Relaxed structures from a DFT study of interstitial Mo in YAl3N4 (Cm)

They can include metastable forms and reference structures, such as a clean host or a free molecule. Learned potentials proposed many of the starting structures, and made any amorphous part.

A periodic cell (Al27MoN36Y9, charge -3, net moment 1 μB), relaxed in DD-RSH-CAM:
73
Lattice="0 -9.8123 0 9.1326 0 5.0285 -8.6343 -4.9061 5.0669" pbc="T T T"
N 0.06 -4.929 1.359
N 0.172 -1.661 1.439
N -0.197 -8.322 1.463
Al 1.716 -4.898 2.23
Al -1.403 -4.927 2.523
N 2.802 -3.325 2.527
Al 1.707 -1.716 2.471
Al -1.377 -11.462 2.553
Al 1.251 -8.529 2.565
Al -1.598 -8.217 2.607
N 2.712 -9.858 2.661
Al 4.731 -3.284 2.657
N 5.017 -8.231 3.476
N 5.064 -4.931 3.541
N -1.34 -3.319 3.502
N 5.005 -1.659 3.545
N -4.546 -12.845 3.622
N -1.499 -9.868 3.625
N -4.673 -9.716 3.618
N -1.446 -6.547 3.556
N -4.633 -6.394 3.608
Al -5.464 -8.045 3.903
Al -5.571 -11.322 4.011
N 1.055 -5.026 4.051
N 0.958 -11.486 4.22
Al -5.414 -4.658 4.151
N 0.846 -8.251 4.306
Al 6.554 -1.627 4.534
Al 6.56 -8.29 4.612
Al 0.15 -6.566 4.634
Al 6.582 -4.836 4.603
Al 0.238 -3.355 4.58
Al 0.082 -9.891 4.732
Y 3.109 -8.154 4.66
Y 3.197 -4.844 4.726
Y 3.156 -1.582 4.767
Y -8.363 -8.179 5.069
Y -2.999 -6.535 5.129
Y -8.306 -4.93 5.104
Y -2.84 -13.136 5.173
Y -8.333 -11.571 5.194
Y -3.084 -9.896 5.205
N -6.017 -11.049 5.896
N 3.345 -9.757 6.116
N 3.341 -6.513 6.071
N 3.399 -3.245 6.132
N -2.222 -11.473 6.377
N -2.567 -8.214 6.417
N 5.991 -8.155 6.448
N 6.093 -4.861 6.445
N 6.126 -1.587 6.42
Mo -5.455 -12.72 6.51
N -2.42 -4.983 6.468
N 0.157 -3.356 6.541
N 0.087 -9.786 6.636
N 0.08 -6.544 6.584
Al 5.048 -9.789 6.886
Al 5.037 -6.462 6.864
Al 5.115 -3.182 6.896
Al -0.56 -11.488 7.175
Al -0.84 -8.17 7.177
Al -0.758 -4.938 7.211
Al 1.881 -9.74 7.272
Al 1.906 -6.476 7.266
Al 1.932 -3.271 7.282
Al -3.87 -4.974 7.655
Al -3.071 -11.479 7.959
N 1.887 -11.404 8.206
N 1.983 -8.105 8.226
N 2.057 -4.86 8.27
N -1.31 -11.494 9.044
N -1.181 -8.157 9.085
N -1.144 -4.933 9.109

A periodic cell (Al27MoN36Y9, charge -4), relaxed in DD-RSH-CAM:
73
Lattice="0 -9.8123 0 9.1326 0 5.0285 -8.6343 -4.9061 5.0669" pbc="T T T"
N 0.237 -4.917 1.383
N 0.236 -1.603 1.381
N -0.063 -8.165 1.485
Al 1.767 -4.918 2.437
N 2.81 -3.259 2.39
Al 1.768 -1.599 2.435
Al 1.495 -8.163 2.474
Al -1.31 -4.9 2.496
Al -1.309 -1.618 2.494
N 2.785 -9.715 2.567
Al -1.479 -8.165 2.593
N 2.783 -6.613 2.564
Al 4.716 -3.261 2.673
Al -5.413 -8.168 3.196
N -1.296 -3.258 3.445
N -4.585 -9.746 3.54
N -4.582 -6.591 3.535
N 5.019 -4.921 3.539
N 5.021 -1.601 3.538
N -1.434 -9.844 3.56
N 5.086 -8.168 3.632
N -1.436 -6.486 3.562
N -4.632 -3.265 3.558
Al -5.48 -11.388 3.897
Al -5.481 -4.951 3.892
N 1.035 -11.416 4.189
N 0.912 -8.164 4.237
N 1.034 -4.913 4.19
Al 6.596 -4.924 4.487
Al 6.598 -1.596 4.488
Al 0.145 -9.816 4.631
Al 6.657 -8.168 4.563
Al 0.143 -6.515 4.632
Al 0.236 -3.259 4.598
Y 3.157 -8.168 4.662
Y 3.21 -4.945 4.79
Y 3.212 -1.572 4.786
Y -2.866 -13.076 5.118
Y -8.176 -11.519 5.122
Y -3.024 -9.878 5.135
Y -8.363 -8.166 5.064
Y -3.029 -6.457 5.137
Y -8.164 -4.811 5.124
Mo -5.349 -13.075 5.783
N 3.421 -3.257 6.081
N 3.386 -9.722 6.169
N 3.386 -6.611 6.166
N -2.642 -8.168 6.385
N 6.104 -8.166 6.446
N 6.162 -4.887 6.394
N 6.162 -1.634 6.396
N -2.446 -11.434 6.484
N -0.005 -9.782 6.548
N -0.007 -6.552 6.549
N -2.445 -4.901 6.485
N 0.08 -3.26 6.533
Al 5.186 -9.84 6.816
Al 5.185 -6.494 6.814
Al 5.138 -3.262 6.867
Al -0.914 -8.166 7.14
Al -0.775 -11.451 7.217
Al 1.779 -9.804 7.198
Al 1.779 -6.53 7.197
Al -0.774 -4.881 7.22
Al 1.9 -3.259 7.217
Al -3.857 -14.639 7.694
Al -3.858 -11.508 7.693
N 1.96 -11.403 8.092
N 1.959 -4.93 8.088
N 1.926 -8.167 8.19
N -1.08 -11.438 9.118
N -1.179 -8.166 9.053
N -1.076 -4.894 9.12
